Relaxed structures: Fm-3m BaTe(100) on P2/c MgWO4(110)

3 cells of BaTe(100) on 2 of MgWO4(110), with [011] along [001]; the film is strained by −1.1% and −1.8% in the plane and +0.6% along its normal. The learned potential PET-MAD placed the film on the substrate, for up to three pairs of terminations. DFT then relaxed up to 6 Å on each side of the interface, with the rest of the substrate held and the rest of the film rigid, and the same atoms of each slab alone.

The interface (18 Ba, 24 Mg, 96 O, 18 Te and 24 W atoms), relaxed in r2SCAN+rVV10:
180
Lattice="4.9077 0 0 -0.0712 14.6467 0 0 0 56" pbc="T T F"
O 3.62 5.766 7.036
O 3.585 13.089 7.036
O 4.141 1.623 7.124
O 4.105 8.947 7.124
Mg 3.893 3.64 7.695
Mg 3.857 10.963 7.695
W 3.621 0.046 7.844
W 3.585 7.37 7.844
O 1.949 0.399 8.234
O 1.914 7.723 8.234
O 0.702 4.314 8.335
O 0.666 11.637 8.335
O 2.916 3.335 9.438
O 4.423 7.082 9.406
O 2.88 10.659 9.438
O 4.387 14.405 9.406
W 1.337 4.274 9.98
W 1.301 11.598 9.98
Mg 1.281 0.541 10.104
Mg 1.245 7.864 10.104
O 2.045 5.898 10.24
O 2.009 13.221 10.24
O 0.424 2.377 10.272
O 0.389 9.7 10.272
O 4.675 4.605 11.022
O 4.639 11.929 11.022
O 3.01 1.111 11.107
O 2.974 8.434 11.107
W 3.785 2.708 11.327
Mg 3.738 6.408 11.27
W 3.749 10.032 11.327
Mg 3.703 13.732 11.27
O 2.236 3.671 11.818
O 2.2 10.994 11.818
O 0.565 0.013 11.991
O 0.529 7.337 11.991
O 4.506 2.608 12.963
O 4.47 9.931 12.963
O 2.833 6.281 13.1
O 2.797 13.604 13.1
W 1.28 7.255 13.611
W 1.245 14.578 13.611
Mg 1.298 3.538 13.656
Mg 1.262 10.861 13.656
O 2.052 1.552 13.833
O 2.016 8.876 13.833
O 0.379 5.346 13.87
O 0.343 12.67 13.87
O 4.671 0.247 14.665
O 2.998 4.041 14.702
O 4.636 7.57 14.665
O 2.963 11.364 14.702
Mg 3.752 2.055 14.879
W 3.734 5.661 14.925
Mg 3.716 9.378 14.879
W 3.699 12.985 14.925
O 2.182 6.636 15.435
O 2.146 13.959 15.435
O 0.544 2.986 15.572
O 0.509 10.309 15.572
O 4.47 5.57 16.558
O 4.435 12.893 16.558
O 2.833 1.92 16.695
O 2.797 9.243 16.695
W 1.28 2.894 17.205
W 1.245 10.218 17.205
Mg 1.262 6.501 17.251
Mg 1.227 13.824 17.251
O 2.016 4.515 17.427
O 1.981 11.838 17.427
O 0.379 0.985 17.465
O 0.343 8.309 17.465
O 4.636 3.209 18.259
O 2.963 7.003 18.297
O 4.6 10.533 18.259
O 2.927 14.327 18.297
W 3.734 1.301 18.519
Mg 3.716 5.018 18.473
W 3.699 8.624 18.519
Mg 3.681 12.341 18.473
O 2.182 2.275 19.029
O 2.146 9.598 19.029
O 0.509 5.948 19.166
O 0.473 13.271 19.166
O 4.47 1.209 20.152
O 4.434 8.533 20.152
O 2.797 4.882 20.289
O 2.761 12.206 20.289
Mg 1.262 2.14 20.845
W 1.245 5.857 20.799
Mg 1.227 9.463 20.845
W 1.209 13.18 20.799
O 2.016 0.154 21.022
O 1.981 7.477 21.022
O 0.343 3.948 21.059
O 0.308 11.271 21.059
O 2.963 2.643 21.891
O 4.6 6.172 21.854
O 2.927 9.966 21.891
O 4.565 13.495 21.854
Mg 3.716 0.657 22.068
W 3.699 4.263 22.113
Mg 3.681 7.98 22.068
W 3.663 11.586 22.113
O 2.146 5.238 22.624
O 2.111 12.561 22.624
O 0.509 1.587 22.761
O 0.473 8.911 22.761
O 4.448 4.207 23.74
O 4.399 11.477 23.737
O 2.781 0.527 23.855
O 2.765 7.836 23.964
W 1.242 1.53 24.39
W 1.208 8.756 24.384
Mg 1.184 12.389 24.415
Mg 1.27 5.137 24.519
O 2.022 3.122 24.595
O 1.947 10.379 24.64
O 0.257 14.206 24.634
O 0.356 6.936 24.775
O 4.602 1.811 25.423
O 2.849 12.903 25.436
O 4.59 9.14 25.51
O 2.982 5.671 25.62
Mg 3.662 10.932 25.62
W 3.601 14.515 25.626
Mg 3.722 3.667 25.662
W 3.712 7.292 25.921
O 2.097 0.863 26.166
O 0.459 11.81 26.312
O 0.545 4.364 26.373
O 2.176 8.248 26.428
O 4.156 14.466 27.298
O 3.004 3.584 27.537
O 4.527 7.227 27.481
O 2.939 11.102 27.489
Mg 1.113 0.431 27.803
W 1.288 3.767 27.91
W 1.314 11.643 27.867
Mg 1.171 8.283 28.233
O 0.665 2.181 28.486
O 1.316 13.286 28.568
O 0.594 10.229 28.732
O 1.04 5.048 29.076
Te 2.339 7.807 30.841
Ba 4.802 5.237 31.343
Ba 4.812 10.245 31.409
Ba 4.902 0.408 31.452
Te 2.45 2.782 31.549
Te 2.413 12.589 31.567
Ba 2.408 2.844 34.943
Te 4.847 5.332 34.895
Ba 2.375 7.731 34.899
Te 4.826 10.127 34.922
Te 4.877 0.399 34.953
Ba 2.362 12.61 34.967
Ba 4.873 0.402 38.449
Te 2.407 2.843 38.449
Ba 4.849 5.284 38.449
Te 2.384 7.725 38.449
Ba 4.826 10.166 38.449
Te 2.36 12.607 38.449
Te 4.873 0.402 41.979
Ba 2.407 2.843 41.979
Te 4.849 5.284 41.979
Ba 2.384 7.725 41.979
Te 4.826 10.166 41.979
Ba 2.36 12.607 41.979
Ba 4.878 0.407 45.511
Te 2.412 2.85 45.489
Ba 4.855 5.289 45.511
Te 2.388 7.732 45.489
Ba 4.831 10.171 45.511
Te 2.365 12.614 45.489
Ba 2.414 2.847 48.924
Ba 2.39 7.729 48.924
Ba 2.366 12.611 48.924
Te 4.879 0.407 49.004
Te 4.855 5.289 49.004
Te 4.831 10.172 49.004

The strained slab of Fm-3m BaTe(100) alone (18 Ba and 18 Te atoms), relaxed in r2SCAN+rVV10:
36
Lattice="4.9077 0 0 -0.0712 14.6467 0 0 0 30.72" pbc="T T F"
Ba 4.851 0.395 6.649
Te 2.383 2.837 6.57
Ba 4.826 5.277 6.648
Te 2.359 7.719 6.567
Te 2.336 12.603 6.572
Ba 4.801 10.161 6.65
Te 4.847 0.396 10.088
Ba 2.382 2.836 10.063
Te 4.823 5.279 10.086
Ba 2.357 7.718 10.063
Te 4.799 10.16 10.088
Ba 2.334 12.6 10.065
Ba 4.845 0.39 13.598
Te 2.379 2.831 13.598
Ba 4.821 5.272 13.598
Te 2.355 7.713 13.598
Ba 4.797 10.154 13.598
Te 2.331 12.596 13.598
Te 4.845 0.39 17.128
Ba 2.379 2.831 17.128
Te 4.821 5.272 17.128
Ba 2.355 7.713 17.128
Te 4.797 10.154 17.128
Ba 2.331 12.596 17.128
Te 2.384 2.838 20.639
Te 2.36 7.72 20.639
Te 2.336 12.602 20.639
Ba 4.85 0.395 20.66
Ba 4.826 5.277 20.66
Ba 4.803 10.16 20.66
Ba 2.385 2.835 24.073
Ba 2.362 7.717 24.073
Ba 2.338 12.599 24.073
Te 4.85 0.396 24.153
Te 4.827 5.278 24.153
Te 4.803 10.16 24.153

The interface (18 Ba, 24 Mg, 96 O, 18 Te and 24 W atoms), relaxed in r2SCAN+rVV10:
180
Lattice="4.9077 0 0 -0.0712 14.6467 0 0 0 56" pbc="T T F"
O 0.695 4.562 6.711
O 0.66 11.885 6.711
O 2.887 3.343 7.949
O 2.851 10.666 7.949
W 1.377 4.323 8.244
W 1.342 11.646 8.244
O 2.063 6.041 8.6
O 2.028 13.364 8.6
O 0.525 2.422 8.652
O 0.489 9.745 8.652
Mg 1.477 0.68 8.81
Mg 1.441 8.003 8.81
O 4.712 4.629 9.428
O 4.677 11.952 9.428
O 3.265 1.077 9.464
O 3.229 8.4 9.464
W 3.843 2.811 9.745
W 3.807 10.135 9.745
Mg 3.684 6.301 9.838
Mg 3.649 13.624 9.838
O 2.331 3.688 10.351
O 2.296 11.011 10.351
O 0.55 7.303 10.464
O 0.515 14.626 10.464
O 4.561 2.617 11.393
O 4.526 9.94 11.393
O 2.819 6.275 11.612
O 2.783 13.598 11.612
Mg 1.321 3.545 12.093
W 1.272 7.258 12.115
Mg 1.285 10.868 12.093
W 1.236 14.581 12.115
O 2.065 1.538 12.301
O 2.029 8.861 12.301
O 0.365 5.347 12.357
O 0.33 12.671 12.357
O 4.671 0.247 13.152
O 2.998 4.041 13.189
O 4.636 7.57 13.152
O 2.963 11.364 13.189
Mg 3.752 2.055 13.366
W 3.734 5.661 13.412
Mg 3.716 9.378 13.366
W 3.699 12.985 13.412
O 2.182 6.636 13.922
O 2.146 13.959 13.922
O 0.544 2.986 14.059
O 0.509 10.309 14.059
O 4.47 5.57 15.045
O 4.435 12.893 15.045
O 2.833 1.92 15.182
O 2.797 9.243 15.182
W 1.28 2.894 15.692
Mg 1.262 6.501 15.738
W 1.245 10.218 15.692
Mg 1.227 13.824 15.738
O 2.016 4.515 15.914
O 1.981 11.838 15.914
O 0.379 0.985 15.952
O 0.343 8.309 15.952
O 4.636 3.209 16.746
O 4.6 10.533 16.746
O 2.963 7.003 16.784
O 2.927 14.327 16.784
W 3.734 1.301 17.006
Mg 3.716 5.018 16.96
W 3.699 8.624 17.006
Mg 3.681 12.341 16.96
O 2.182 2.275 17.516
O 2.146 9.598 17.516
O 0.509 5.948 17.653
O 0.473 13.271 17.653
O 4.47 1.209 18.639
O 4.434 8.533 18.639
O 2.797 4.882 18.776
O 2.761 12.206 18.776
Mg 1.262 2.14 19.332
W 1.245 5.857 19.287
Mg 1.227 9.463 19.332
W 1.209 13.18 19.287
O 2.016 0.154 19.509
O 0.343 3.948 19.546
O 1.981 7.477 19.509
O 0.308 11.271 19.546
O 4.6 6.172 20.341
O 4.565 13.495 20.341
O 2.963 2.643 20.378
O 2.927 9.966 20.378
Mg 3.716 0.657 20.555
W 3.699 4.263 20.6
Mg 3.681 7.98 20.555
W 3.663 11.586 20.6
O 2.146 5.238 21.111
O 2.111 12.561 21.111
O 0.509 1.587 21.248
O 0.473 8.911 21.248
O 4.435 4.172 22.233
O 4.399 11.495 22.233
O 2.797 0.521 22.37
O 2.761 7.845 22.37
W 1.245 1.496 22.881
Mg 1.227 5.102 22.927
W 1.209 8.819 22.881
Mg 1.191 12.426 22.927
O 1.981 3.117 23.103
O 0.308 6.911 23.14
O 1.945 10.44 23.103
O 0.272 14.234 23.14
O 4.573 9.135 23.936
O 4.615 1.805 23.953
O 2.915 5.622 23.985
O 2.885 12.936 24.001
Mg 3.669 3.604 24.175
W 3.671 7.224 24.176
Mg 3.628 10.944 24.212
W 3.643 14.539 24.218
O 2.16 0.882 24.683
O 2.122 8.207 24.68
O 0.426 4.57 24.875
O 0.416 11.893 24.883
O 4.37 7.174 25.838
O 2.668 3.514 25.932
O 4.321 14.479 25.877
O 2.634 10.776 25.983
Mg 1.233 0.805 26.415
Mg 1.232 8.169 26.427
W 1.123 4.373 26.525
W 1.097 11.729 26.541
O 0.248 2.554 26.755
O 1.701 6.105 26.825
O 0.217 9.857 26.753
O 1.738 13.41 26.839
Mg 3.475 6.481 27.518
O 2.817 1.2 27.6
O 4.452 4.758 27.602
O 4.437 12.075 27.578
O 2.861 8.443 27.705
W 3.564 2.849 27.902
W 3.553 10.161 27.905
Mg 3.384 13.831 27.902
O 2.07 3.824 28.323
O 2.058 11.147 28.369
O 4.343 2.531 29.404
O 4.438 10.033 29.375
Te 3.311 14.049 30.758
Ba 0.827 11.481 31.183
Ba 0.897 2.027 31.491
Te 3.256 4.482 31.824
Ba 0.775 6.818 31.972
Te 3.169 9.138 31.964
Te 0.826 1.868 35.086
Te 0.777 11.74 35.08
Ba 3.264 4.346 35.236
Ba 3.224 14.099 35.161
Te 0.794 6.801 35.342
Ba 3.239 9.293 35.285
Ba 0.82 1.918 38.733
Te 3.262 4.359 38.733
Ba 0.796 6.8 38.733
Te 3.238 9.241 38.733
Ba 0.772 11.682 38.733
Te 3.214 14.124 38.733
Te 0.82 1.918 42.263
Ba 3.262 4.359 42.263
Te 0.796 6.8 42.263
Ba 3.238 9.241 42.263
Te 0.772 11.682 42.263
Ba 3.214 14.124 42.263
Ba 0.825 1.923 45.794
Te 3.266 4.366 45.773
Ba 0.801 6.805 45.794
Te 3.243 9.248 45.773
Ba 0.778 11.688 45.794
Te 3.219 14.13 45.773
Ba 3.268 4.363 49.208
Ba 3.244 9.245 49.208
Ba 3.22 14.127 49.208
Te 0.825 1.924 49.288
Te 0.802 6.806 49.288
Te 0.778 11.688 49.288
